Relaxed crystal structures

YbCuBi (P63mc), relaxed in r2SCAN:
{"group": "P6_3mc", "cell": {"a": 4.609, "c": 7.54}, "sites": [["Yb", "2a", 0, 0, 0], ["Cu", "2b", "1/3", "2/3", 0.1768], ["Bi", "2b", "1/3", "2/3", 0.7681]]}

KCaBi (P4/nmm), relaxed in r2SCAN:
{"group": "P4/nmm", "origin": 2, "cell": {"a": 5.394, "c": 8.425}, "sites": [["K", "2c", 0.25, 0.25, 0.6346], ["Ca", "2a", 0.75, 0.25, 0], ["Bi", "2c", 0.25, 0.25, 0.2078]]}

KCaBi (P4/nmm), relaxed in HSE06:
{"group": "P4/nmm", "origin": 2, "cell": {"a": 5.402, "c": 8.455}, "sites": [["K", "2c", 0.25, 0.25, 0.6348], ["Ca", "2a", 0.75, 0.25, 0], ["Bi", "2c", 0.25, 0.25, 0.2082]]}

RbCaBi (P4/nmm), relaxed in r2SCAN:
{"group": "P4/nmm", "origin": 2, "cell": {"a": 5.46, "c": 8.657}, "sites": [["Rb", "2c", 0.25, 0.25, 0.6365], ["Ca", "2a", 0.75, 0.25, 0], ["Bi", "2c", 0.25, 0.25, 0.1987]]}

CsCaBi (P4/nmm), relaxed in r2SCAN:
{"group": "P4/nmm", "origin": 2, "cell": {"a": 5.523, "c": 8.979}, "sites": [["Cs", "2c", 0.25, 0.25, 0.6361], ["Ca", "2a", 0.75, 0.25, 0], ["Bi", "2c", 0.25, 0.25, 0.1885]]}
